Relaxed structures from a DFT study of interstitial H in amorphous Ga-Zn oxide (Ga:Zn = 1:1)

They can include metastable forms and reference structures, such as a clean host or a free molecule. Learned potentials proposed many of the starting structures, and made any amorphous part.

A periodic cell (Ga36HO90Zn36, charge +1), relaxed in HSE06:
163
Lattice="12.7133 0 0 0 12.7133 0 0 0 12.7133" pbc="T T T"
Zn 3.679 8.932 0.042
O 2.836 1.478 0.121
Zn 2.634 12.098 0.104
Ga 6.903 9.279 0.234
O 9.707 3.545 0.406
Ga 4.478 6.014 0.403
O 5.233 9.862 0.601
O 8.028 10.694 0.558
O 12.505 9.119 0.698
Ga 1.353 2.352 0.826
O 3.002 4.975 0.833
O 0.421 6.484 0.781
Zn 4.702 1.702 0.897
O 5.766 12.654 1.011
Zn 12.354 12.329 1.091
Ga 7.661 12.401 1.081
O 7.22 2.565 1.177
O 7.509 7.901 1.274
O 10.702 11.386 1.434
O 0.029 1.37 1.545
Ga 6.309 4.209 1.582
O 3.012 8.046 1.65
Zn 9.339 8.195 1.667
Zn 9.576 4.837 1.826
Zn 1.16 7.957 1.815
H 7.644 2.125 1.934
Ga 4.977 11.143 1.904
O 3.162 11.399 1.872
O 10.376 6.576 2.034
O 4.824 3.227 2.183
O 5.159 6.232 2.177
Ga 11.73 9.848 2.303
O 1.79 3.083 2.45
O 0.22 11.162 2.633
Ga 3.121 4.264 2.724
O 7.598 4.895 2.691
Zn 6.982 6.809 2.738
O 8.188 0.152 2.75
O 10.04 9.419 3.021
Ga 3.837 7.262 3.061
Zn 9.865 11.927 3.169
O 12.595 8.305 3.293
O 6.11 10.764 3.268
Ga 1.886 11.303 3.274
Zn 0.741 1.598 3.428
O 9.914 3.885 3.492
Ga 11.475 6.814 3.485
O 2.771 5.873 3.605
O 12.488 5.317 3.777
Ga 5.156 2.449 3.915
O 4.933 0.684 4.001
Zn 6.687 12.478 4.023
O 1.856 0.202 4.091
Ga 8.25 3.775 4.243
O 4.555 8.399 4.272
O 2.042 9.748 4.279
O 6.885 2.585 4.443
Ga 11.489 3.942 4.414
O 7.59 7.658 4.435
Zn 6.336 9.236 4.369
O 3.8 3.512 4.473
O 12.214 2.333 4.669
Zn 9.5 8.636 4.719
Zn 1.363 5.615 4.88
O 10.516 12.255 4.911
O 10.743 7.215 5.128
Zn 0.475 8.899 5.146
Zn 3.382 0.299 5.195
Ga 3.526 9.584 5.285
Zn 10.855 1.278 5.58
O 8.175 4.934 5.694
O 9.18 2.465 5.764
O 3.908 11.263 5.817
Ga 7.47 6.609 5.971
O 7.06 12.396 6
Ga 3.086 3.35 6.15
O 0.914 7.103 6.133
Zn 7.5 1.575 6.183
O 1.496 4.171 6.152
O 9.489 9.791 6.216
O 11.196 4.53 6.257
O 6.283 9.598 6.303
Zn 11.099 11.012 6.259
Zn 11.64 6.452 6.642
O 12.7 10.013 6.617
O 3.109 1.584 6.71
Ga 9.49 3.997 6.735
O 5.701 6.623 6.717
Zn 8.086 10.96 6.765
Zn 5.499 11.432 6.804
O 3.495 8.546 6.873
Zn 0.018 3.392 7.136
O 4.473 3.842 7.3
Ga 5.336 8.397 7.3
O 11.478 1.926 7.389
Ga 2.168 7.385 7.449
O 8.373 7.036 7.469
O 6.874 2.139 7.935
Zn 9.122 8.717 7.874
Ga 4.923 5.462 7.953
Zn 4.999 2.165 8.117
O 10.817 11.878 8.105
Zn 0.977 10.379 8.196
Zn 2.278 1.086 8.362
O 3.146 6.048 8.357
O 8.972 4.09 8.463
O 11.674 6.32 8.617
O 8.145 10.283 8.597
Ga 10.874 0.898 8.741
O 5.196 11.072 8.677
O 1.259 8.304 8.769
O 2.084 11.847 8.816
O 1.046 3.693 8.884
Zn 7.878 5.767 8.866
O 5.692 8.527 9.057
O 10.657 8.927 9.056
Ga 8.123 2.599 9.178
O 4.111 1.002 9.313
Ga 12.18 7.95 9.292
O 9.126 1.06 9.472
Ga 2.43 4.717 9.54
O 6.008 5.5 9.466
Ga 10.862 10.689 9.486
Ga 3.803 11.828 9.529
Ga 6.628 10.132 9.598
Ga 10.724 5.414 9.994
O 12.657 10.626 10.022
O 11.989 1.064 10.169
Ga 0.167 2.719 10.226
O 9.101 6.27 10.204
O 1.737 1.547 10.286
O 3.771 3.691 10.289
O 11.245 3.655 10.272
Zn 5.748 7.283 10.498
Zn 0.695 12.473 10.462
Zn 2.003 7.704 10.649
O 6.936 11.692 10.685
Ga 8.58 12.472 10.711
O 7.591 3.142 10.845
Ga 3.473 1.919 10.936
O 1.843 5.829 10.888
O 9.951 11.302 10.936
Zn 5.7 3.852 10.977
O 12.624 8.136 11.06
Zn 8.891 7.815 11.189
O 7.151 8.734 11.169
O 3.866 11.899 11.344
O 2.292 9.338 11.538
Zn 5.617 12.68 11.63
O 5.196 1.913 11.722
O 11.251 5.845 11.737
O 4.395 7.27 11.835
Ga 0.545 9.882 11.758
O 0.62 3.55 12.253
Zn 11.32 3.969 12.252
O 0.793 11.697 12.308
O 8.435 0.688 12.36
Ga 8.397 2.545 12.378
O 10.084 8.473 12.52
Ga 1.418 5.272 12.595
Ga 11.736 7.408 12.571
O 5.877 4.864 12.66
Zn 9.883 10.465 12.674

A periodic cell (Ga36HO90Zn36, charge +1), relaxed in r2SCAN:
163
Lattice="12.7133 0 0 0 12.7133 0 0 0 12.7133" pbc="T T T"
Zn 3.656 9.002 0.05
O 2.832 1.568 0.237
Zn 2.612 12.179 0.159
Ga 6.905 9.341 0.268
O 9.617 3.597 0.373
Ga 4.416 6.056 0.389
O 5.217 9.939 0.575
O 8.027 10.759 0.559
O 12.51 9.129 0.713
Zn 5.085 1.797 0.809
O 2.947 4.995 0.808
O 0.381 6.484 0.804
Ga 1.3 2.407 0.899
O 6.983 2.554 1.011
O 5.802 12.641 1.032
Zn 12.334 12.353 1.114
Ga 7.725 12.489 1.152
O 7.503 7.962 1.306
O 10.715 11.369 1.432
Ga 6.34 4.204 1.476
O 0.009 1.38 1.61
O 2.992 8.105 1.651
Zn 9.329 8.257 1.702
Zn 9.561 4.884 1.789
Zn 1.148 7.96 1.815
O 3.147 11.435 1.895
O 10.372 6.628 2.018
Ga 4.962 11.17 1.951
O 5.13 6.321 2.136
O 4.787 3.312 2.165
Ga 11.747 9.866 2.313
O 1.692 3.181 2.507
O 7.588 4.914 2.637
Ga 3.117 4.277 2.714
Zn 6.956 6.81 2.719
O 0.219 11.196 2.668
O 8.222 0.013 2.867
Ga 3.82 7.304 3.064
O 10.031 9.486 3.068
Zn 9.855 11.757 3.237
O 12.593 8.321 3.304
O 6.061 10.748 3.318
Ga 1.883 11.334 3.313
O 9.924 3.92 3.448
Zn 0.75 1.619 3.482
Ga 11.473 6.817 3.482
O 2.778 5.889 3.611
Ga 5.165 2.453 3.845
O 12.491 5.325 3.771
O 4.957 0.674 3.987
Zn 6.696 12.452 4.064
O 1.87 0.233 4.152
Ga 8.24 3.753 4.157
O 4.546 8.409 4.305
O 2.045 9.777 4.318
Ga 11.48 3.948 4.404
O 7.602 7.654 4.417
Zn 6.347 9.21 4.373
O 6.86 2.605 4.477
O 3.766 3.457 4.459
O 12.222 2.348 4.721
Zn 9.487 8.632 4.74
Zn 1.36 5.628 4.873
O 10.536 12.221 4.948
O 10.74 7.22 5.127
Zn 3.443 0.297 5.192
Zn 0.471 8.902 5.155
Ga 3.537 9.609 5.322
Zn 10.858 1.252 5.583
O 8.176 4.913 5.633
O 9.215 2.455 5.715
Ga 7.487 6.583 5.943
O 3.918 11.283 5.896
Zn 7.555 1.55 6.119
Ga 3.062 3.366 6.131
O 0.916 7.11 6.135
O 7.054 12.377 6.051
O 1.472 4.179 6.154
O 9.507 9.771 6.247
O 11.189 4.541 6.251
O 6.312 9.593 6.307
Zn 11.118 10.995 6.288
Zn 11.619 6.461 6.649
O 12.706 9.987 6.65
Ga 9.471 3.998 6.701
O 5.71 6.607 6.678
O 3.212 1.59 6.759
Zn 8.107 10.944 6.784
O 3.516 8.56 6.91
Zn 5.524 11.401 6.879
Zn 12.705 3.375 7.107
O 4.426 3.868 7.305
Ga 5.365 8.381 7.297
O 11.467 1.923 7.396
O 8.425 6.991 7.435
Ga 2.166 7.406 7.456
Zn 5.048 2.11 7.781
O 6.917 2.149 7.86
Ga 4.922 5.481 7.933
Zn 9.134 8.675 7.891
O 10.835 11.878 8.119
Zn 0.97 10.382 8.223
Zn 2.347 1.12 8.403
O 8.976 4.109 8.445
O 3.15 6.069 8.371
O 11.685 6.317 8.613
O 8.185 10.256 8.618
O 5.152 10.854 8.719
Ga 10.881 0.901 8.762
Zn 7.854 5.776 8.848
O 1.273 8.321 8.794
O 2.104 11.871 8.807
O 1.071 3.655 8.867
O 5.865 8.384 9.024
O 4.407 0.836 9.129
O 10.659 8.911 9.084
Ga 8.125 2.605 9.155
Ga 12.197 7.941 9.315
O 9.132 1.069 9.484
Ga 2.407 4.747 9.53
O 5.993 5.471 9.459
Ga 10.846 10.683 9.497
Ga 6.68 10.048 9.636
Ga 3.785 11.678 9.55
H 4.931 1.105 9.923
Ga 10.695 5.42 9.969
O 12.659 10.647 10.032
O 12.048 1.079 10.168
Ga 0.167 2.747 10.23
O 11.226 3.655 10.24
O 9.072 6.289 10.193
O 1.841 1.527 10.27
O 3.715 3.75 10.398
Zn 5.712 7.252 10.532
Zn 0.722 12.47 10.475
O 6.922 11.688 10.647
Zn 2.044 7.711 10.688
Ga 8.563 12.494 10.741
O 7.534 3.138 10.799
Zn 5.706 3.915 10.897
O 1.748 5.846 10.859
O 9.948 11.322 10.945
O 12.621 8.148 11.088
Ga 3.325 2.106 11.206
Zn 8.878 7.825 11.195
O 7.131 8.756 11.204
O 3.794 11.881 11.351
O 5.123 1.752 11.512
O 2.292 9.385 11.514
O 11.242 5.843 11.719
O 4.291 7.309 11.791
Ga 0.534 9.899 11.774
Zn 5.584 12.429 11.76
O 0.588 3.528 12.222
Zn 11.236 3.955 12.22
O 0.79 11.73 12.332
O 8.454 0.706 12.38
Ga 8.261 2.571 12.419
O 10.062 8.486 12.53
O 5.817 4.946 12.585
Ga 1.357 5.283 12.577
Ga 11.702 7.41 12.583
Zn 9.875 10.48 12.675

A periodic cell (Ga36HO90Zn36, charge +1), relaxed in HSE06:
163
Lattice="12.7133 0 0 0 12.7133 0 0 0 12.7133" pbc="T T T"
Zn 3.662 8.971 0.062
O 2.823 1.575 0.229
Zn 2.619 12.183 0.156
Ga 6.905 9.333 0.266
O 9.616 3.589 0.367
Ga 4.425 6.042 0.401
O 5.221 9.929 0.571
O 8.025 10.751 0.552
O 12.508 9.135 0.699
Zn 5.087 1.788 0.805
O 2.949 4.997 0.817
O 0.384 6.493 0.79
Ga 1.299 2.411 0.901
O 6.983 2.545 1.004
O 5.804 12.63 1.024
Zn 12.338 12.352 1.112
Ga 7.722 12.477 1.144
O 7.507 7.956 1.302
O 10.718 11.368 1.431
Ga 6.344 4.184 1.482
O 0.012 1.382 1.603
O 2.987 8.107 1.674
Zn 9.337 8.235 1.698
Zn 9.556 4.858 1.804
Zn 1.142 7.963 1.81
Ga 4.962 11.159 1.938
O 3.153 11.437 1.893
O 10.355 6.604 2.048
O 5.128 6.321 2.144
O 4.793 3.304 2.172
Ga 11.746 9.863 2.304
O 1.704 3.175 2.505
O 7.581 4.9 2.641
O 0.228 11.181 2.648
Ga 3.123 4.269 2.717
Zn 6.959 6.801 2.713
O 8.212 12.712 2.856
Ga 3.817 7.293 3.07
O 10.041 9.472 3.055
Zn 9.863 11.781 3.231
O 12.589 8.32 3.297
O 6.045 10.736 3.312
Ga 1.883 11.33 3.305
Zn 0.745 1.618 3.479
O 9.913 3.899 3.462
Ga 11.469 6.822 3.487
O 2.785 5.876 3.614
O 12.478 5.329 3.785
Ga 5.169 2.455 3.852
O 4.956 0.684 3.991
O 1.866 0.225 4.141
Zn 6.682 12.437 4.057
Ga 8.233 3.755 4.169
O 4.532 8.4 4.312
O 2.046 9.783 4.316
Ga 11.47 3.95 4.409
O 7.592 7.649 4.42
Zn 6.327 9.202 4.379
O 6.858 2.61 4.486
O 3.777 3.46 4.463
O 12.222 2.359 4.716
Zn 9.491 8.632 4.733
Zn 1.36 5.618 4.871
O 10.565 12.229 4.935
O 10.751 7.231 5.133
Zn 3.434 0.298 5.186
Zn 0.478 8.902 5.152
Ga 3.531 9.608 5.32
Zn 10.864 1.261 5.582
O 8.175 4.918 5.637
O 9.211 2.452 5.728
Ga 7.48 6.585 5.946
O 3.913 11.281 5.884
O 7.052 12.371 6.042
Zn 7.551 1.544 6.125
Ga 3.073 3.371 6.131
O 0.927 7.107 6.136
O 1.482 4.172 6.154
O 9.502 9.781 6.233
O 11.179 4.539 6.255
O 6.299 9.589 6.31
Zn 11.115 11.003 6.291
Zn 11.635 6.452 6.643
O 0.003 10.004 6.638
Ga 9.464 3.994 6.701
O 5.708 6.613 6.693
O 3.217 1.599 6.757
Zn 8.095 10.936 6.783
O 3.513 8.561 6.907
Zn 5.514 11.399 6.868
Zn 12.707 3.379 7.106
O 4.43 3.88 7.307
Ga 5.358 8.385 7.303
O 11.481 1.917 7.401
O 8.402 7.005 7.437
Ga 2.171 7.407 7.455
Zn 5.044 2.122 7.792
O 6.911 2.121 7.87
Ga 4.921 5.488 7.942
Zn 9.141 8.684 7.877
O 10.838 11.887 8.128
Zn 0.972 10.396 8.213
Zn 2.349 1.116 8.399
O 8.953 4.089 8.435
O 3.148 6.07 8.373
O 11.689 6.333 8.616
O 8.169 10.246 8.611
O 5.158 10.888 8.718
Ga 10.882 0.906 8.764
O 1.275 8.323 8.785
O 2.111 11.878 8.806
O 1.073 3.671 8.876
Zn 7.872 5.768 8.85
O 5.815 8.414 9.039
O 10.681 8.934 9.049
O 4.396 0.853 9.139
Ga 8.117 2.591 9.156
Ga 12.2 7.959 9.299
O 9.135 1.066 9.488
Ga 2.408 4.753 9.539
O 5.997 5.484 9.459
Ga 10.859 10.691 9.499
Ga 3.788 11.694 9.547
Ga 6.672 10.055 9.629
H 4.907 1.123 9.938
Ga 10.72 5.439 9.979
O 12.667 10.654 10.032
O 12.049 1.093 10.164
Ga 0.169 2.756 10.226
O 11.24 3.675 10.24
O 9.09 6.289 10.19
O 1.838 1.542 10.266
O 3.714 3.754 10.399
Zn 5.71 7.262 10.535
Zn 0.719 12.482 10.477
Zn 2.025 7.719 10.674
O 6.93 11.68 10.65
Ga 8.568 12.488 10.741
O 7.53 3.121 10.799
Zn 5.711 3.926 10.904
O 1.762 5.849 10.87
O 9.948 11.314 10.94
O 12.619 8.161 11.071
Ga 3.317 2.116 11.207
Zn 8.864 7.8 11.223
O 7.13 8.743 11.205
O 3.795 11.877 11.344
O 5.109 1.747 11.509
O 2.291 9.371 11.533
O 11.246 5.853 11.726
Zn 5.583 12.429 11.75
O 4.305 7.293 11.812
Ga 0.547 9.908 11.772
O 0.592 3.537 12.232
Zn 11.234 3.961 12.216
O 0.796 11.734 12.326
O 8.453 0.699 12.378
Ga 8.263 2.562 12.417
O 10.069 8.477 12.533
O 5.82 4.933 12.602
Ga 1.365 5.286 12.582
Ga 11.718 7.423 12.565
Zn 9.873 10.478 12.676

A periodic cell (Ga36HO90Zn36, charge +1), relaxed in r2SCAN:
163
Lattice="12.7133 0 0 0 12.7133 0 0 0 12.7133" pbc="T T T"
O 2.873 1.508 0.102
Zn 3.624 9.05 0.051
Zn 2.629 12.16 0.12
Ga 6.875 9.393 0.214
O 9.674 3.65 0.437
Ga 4.401 6.096 0.411
O 7.954 10.873 0.401
O 12.477 9.107 0.707
O 5.202 9.902 0.652
Ga 1.371 2.358 0.805
O 2.955 5.011 0.825
O 0.353 6.46 0.774
Zn 4.954 1.861 0.872
O 5.797 12.701 1.046
O 7.016 2.593 1.095
Zn 12.329 12.334 1.096
O 7.509 8.013 1.233
Ga 7.708 12.556 1.178
O 10.701 11.36 1.425
O 0.072 1.35 1.539
Ga 6.323 4.232 1.488
O 2.954 8.106 1.639
Zn 9.325 8.276 1.687
Zn 9.577 4.925 1.83
Zn 1.114 7.924 1.798
O 3.156 11.431 1.875
O 10.377 6.665 2.021
Ga 4.978 11.206 1.954
O 5.115 6.37 2.148
O 4.794 3.34 2.22
Ga 11.741 9.855 2.309
O 1.741 3.135 2.43
O 7.562 4.992 2.641
Ga 3.106 4.279 2.728
Zn 6.925 6.901 2.673
O 0.21 11.185 2.66
O 8.229 0 2.891
Ga 3.784 7.332 3.067
O 10.018 9.492 3.069
Zn 9.859 11.747 3.239
O 12.587 8.32 3.316
O 6.066 10.792 3.343
Ga 1.887 11.34 3.278
Zn 0.783 1.617 3.423
O 9.87 3.934 3.501
Ga 11.45 6.834 3.511
O 2.751 5.901 3.601
O 12.458 5.327 3.771
Ga 5.157 2.469 3.914
O 1.912 0.236 4.105
O 4.999 0.689 4.091
Ga 8.159 3.859 4.123
Zn 6.737 12.466 4.141
O 4.524 8.428 4.305
O 2.048 9.816 4.334
Ga 11.463 3.936 4.402
O 7.583 7.673 4.398
Zn 6.327 9.245 4.39
O 6.861 2.663 4.539
O 3.73 3.458 4.476
O 12.189 2.321 4.61
Zn 9.449 8.665 4.753
Zn 1.347 5.601 4.865
O 10.534 12.204 4.959
O 10.678 7.217 5.14
Zn 3.432 0.26 5.245
Zn 0.505 8.893 5.154
Ga 3.538 9.641 5.339
Zn 10.88 1.252 5.568
O 8.176 4.934 5.652
O 9.238 2.378 5.918
Ga 7.442 6.596 5.918
O 3.994 11.273 5.973
Ga 3.025 3.274 6.148
O 0.855 7.085 6.121
O 7.178 12.403 6.139
Zn 7.479 1.642 6.224
O 1.48 4.191 6.165
O 9.525 9.824 6.248
Zn 11.217 10.96 6.212
O 11.198 4.508 6.258
O 6.239 9.476 6.328
Zn 11.601 6.441 6.638
O 5.647 6.491 6.617
O 2.989 1.522 6.717
Ga 9.467 4.011 6.703
O 0.032 9.969 6.673
O 3.421 8.516 6.879
Zn 5.684 11.308 6.862
Zn 8.534 11.316 6.99
Zn 0.027 3.38 7.137
Ga 5.253 8.24 7.201
O 11.689 1.781 7.349
O 4.444 3.738 7.282
O 8.294 7.058 7.439
Ga 2.107 7.336 7.448
Zn 9.098 8.711 7.819
Ga 4.88 5.366 7.899
O 6.881 2.183 8.009
O 10.553 11.862 8.053
Zn 5.005 2.155 8.217
O 3.124 6.007 8.329
Zn 1.017 10.293 8.271
Zn 2.254 0.999 8.371
O 9.006 4.195 8.462
O 11.593 6.302 8.604
O 8.149 10.266 8.647
Ga 10.892 0.895 8.688
Zn 7.798 5.815 8.839
O 1.218 8.249 8.793
O 5.348 11.052 8.827
O 0.977 3.71 8.902
O 2.132 11.75 8.874
O 5.642 8.315 8.973
O 10.593 8.905 9.081
Ga 8.157 2.708 9.213
O 4.108 0.93 9.332
Ga 12.123 7.911 9.314
O 5.954 5.427 9.429
O 9.19 1.179 9.459
Ga 2.383 4.706 9.532
Ga 6.626 9.819 9.509
Ga 10.784 10.681 9.468
Ga 3.838 11.76 9.591
H 6.684 12.313 9.636
Ga 10.6 5.378 9.951
O 12.591 10.652 9.989
O 11.949 1.027 10.173
Ga 0.119 2.705 10.232
O 8.997 6.305 10.202
O 1.711 1.517 10.26
O 11.172 3.626 10.266
O 3.739 3.679 10.251
Zn 5.567 7.129 10.464
O 7.014 12.157 10.536
Zn 0.677 12.463 10.476
Zn 2 7.698 10.69
Ga 8.777 0.007 10.835
Ga 3.44 1.928 10.938
O 7.606 3.218 10.87
O 1.8 5.83 10.877
O 9.953 11.357 10.947
Zn 5.692 3.858 10.975
O 12.581 8.151 11.074
O 7.081 8.832 11.123
Zn 8.85 7.859 11.169
O 3.925 11.811 11.412
O 2.254 9.373 11.502
O 5.19 1.942 11.649
O 11.185 5.862 11.682
Zn 5.588 12.711 11.745
O 4.281 7.344 11.812
Ga 0.496 9.889 11.755
O 0.582 3.534 12.217
Zn 11.272 3.989 12.236
O 0.788 11.696 12.314
O 8.568 0.805 12.485
Ga 8.288 2.664 12.508
O 10.029 8.514 12.504
O 5.807 4.987 12.602
Ga 1.371 5.261 12.584
Ga 11.67 7.401 12.569
Zn 9.837 10.495 12.674

A periodic cell (Ga36HO90Zn36, charge +1), relaxed in HSE06:
163
Lattice="12.7133 0 0 0 12.7133 0 0 0 12.7133" pbc="T T T"
O 2.863 1.515 0.094
Zn 3.628 9.013 0.067
Zn 2.634 12.168 0.123
Ga 6.874 9.387 0.215
O 9.675 3.643 0.427
Ga 4.417 6.078 0.426
O 7.953 10.861 0.403
O 5.204 9.899 0.643
O 12.474 9.113 0.694
Ga 1.371 2.364 0.808
O 2.959 5.016 0.836
O 0.36 6.473 0.758
Zn 4.947 1.85 0.874
O 5.798 12.691 1.038
O 7.024 2.577 1.087
Zn 12.335 12.336 1.095
O 7.513 8.003 1.222
Ga 7.706 12.547 1.167
O 10.706 11.36 1.423
O 0.076 1.354 1.536
Ga 6.335 4.205 1.492
O 2.947 8.117 1.67
Zn 9.332 8.256 1.681
Zn 9.577 4.898 1.842
Zn 1.106 7.93 1.797
Ga 4.978 11.198 1.941
O 3.161 11.439 1.879
O 10.357 6.642 2.051
O 4.804 3.331 2.224
O 5.113 6.376 2.158
Ga 11.738 9.855 2.299
O 1.758 3.127 2.431
O 7.557 4.977 2.645
O 0.221 11.172 2.639
Ga 3.116 4.273 2.733
Zn 6.931 6.889 2.666
O 8.217 12.699 2.878
Ga 3.781 7.323 3.076
O 10.025 9.48 3.055
Zn 9.868 11.775 3.231
O 12.579 8.322 3.311
O 6.048 10.78 3.338
Ga 1.886 11.338 3.274
Zn 0.779 1.617 3.421
O 9.862 3.915 3.513
Ga 11.444 6.841 3.518
O 2.759 5.888 3.607
O 12.444 5.334 3.787
Ga 5.165 2.471 3.92
O 1.903 0.228 4.104
O 4.997 0.699 4.089
Ga 8.154 3.861 4.133
Zn 6.721 12.453 4.128
O 4.508 8.42 4.318
O 2.047 9.822 4.334
Ga 11.455 3.939 4.408
O 7.571 7.671 4.4
Zn 6.305 9.237 4.397
O 6.862 2.666 4.546
O 3.747 3.464 4.48
O 12.189 2.333 4.606
Zn 9.454 8.669 4.744
Zn 1.346 5.594 4.864
O 10.568 12.212 4.941
O 10.684 7.23 5.147
Zn 3.426 0.263 5.236
Zn 0.507 8.897 5.153
Ga 3.528 9.641 5.339
Zn 10.889 1.258 5.566
O 8.176 4.94 5.654
O 9.238 2.373 5.926
Ga 7.436 6.598 5.92
O 3.98 11.271 5.968
Ga 3.041 3.283 6.148
O 0.863 7.082 6.123
O 7.159 12.395 6.129
Zn 7.482 1.63 6.226
O 1.489 4.179 6.159
O 9.515 9.831 6.238
Zn 11.203 10.974 6.229
O 11.188 4.506 6.262
O 6.221 9.479 6.335
Zn 11.611 6.434 6.632
O 5.646 6.496 6.628
O 3.026 1.534 6.722
Ga 9.459 4.004 6.702
O 0.037 9.988 6.661
O 3.416 8.516 6.876
Zn 5.658 11.307 6.868
Zn 8.486 11.283 6.977
Zn 0.029 3.385 7.136
Ga 5.244 8.241 7.203
O 4.442 3.755 7.291
O 11.699 1.781 7.353
O 8.273 7.071 7.441
Ga 2.11 7.337 7.447
Zn 9.105 8.715 7.814
Ga 4.88 5.377 7.911
O 6.872 2.154 8.011
O 10.57 11.872 8.065
Zn 4.994 2.15 8.194
O 3.122 6.011 8.332
Zn 1.019 10.308 8.258
Zn 2.265 0.99 8.364
O 8.977 4.174 8.449
O 11.594 6.321 8.608
O 8.128 10.254 8.641
Ga 10.895 0.903 8.688
Zn 7.815 5.806 8.839
O 1.219 8.255 8.784
O 5.356 11.071 8.843
O 0.982 3.724 8.906
O 2.144 11.754 8.866
O 5.6 8.331 8.979
O 10.618 8.933 9.043
Ga 8.143 2.692 9.207
O 4.105 0.938 9.337
Ga 12.126 7.932 9.297
O 5.958 5.444 9.43
O 9.197 1.182 9.46
Ga 2.387 4.712 9.54
Ga 6.614 9.806 9.506
Ga 10.804 10.694 9.47
Ga 3.839 11.772 9.596
H 6.679 12.275 9.638
Ga 10.627 5.402 9.966
O 12.604 10.662 9.993
O 11.951 1.046 10.169
Ga 0.123 2.716 10.223
O 9.015 6.307 10.197
O 1.709 1.529 10.251
O 3.737 3.683 10.256
O 11.19 3.652 10.265
Zn 5.561 7.136 10.467
O 7.018 12.166 10.538
Zn 0.673 12.48 10.484
Zn 1.979 7.704 10.675
Ga 8.778 0.003 10.826
Ga 3.434 1.934 10.936
O 7.603 3.196 10.867
O 1.815 5.834 10.886
O 9.953 11.355 10.939
Zn 5.694 3.852 10.991
O 12.579 8.168 11.056
O 7.072 8.822 11.122
Zn 8.828 7.83 11.207
O 3.923 11.821 11.409
O 2.256 9.359 11.521
Zn 5.586 0.006 11.735
O 5.176 1.944 11.655
O 11.187 5.874 11.694
O 4.299 7.326 11.837
Ga 0.511 9.899 11.754
O 0.589 3.546 12.23
Zn 11.276 3.996 12.234
O 0.794 11.701 12.309
O 8.57 0.794 12.477
Ga 8.295 2.652 12.502
O 10.034 8.509 12.507
O 5.817 4.973 12.621
Ga 1.383 5.267 12.589
Ga 11.686 7.418 12.551
Zn 9.835 10.499 12.671
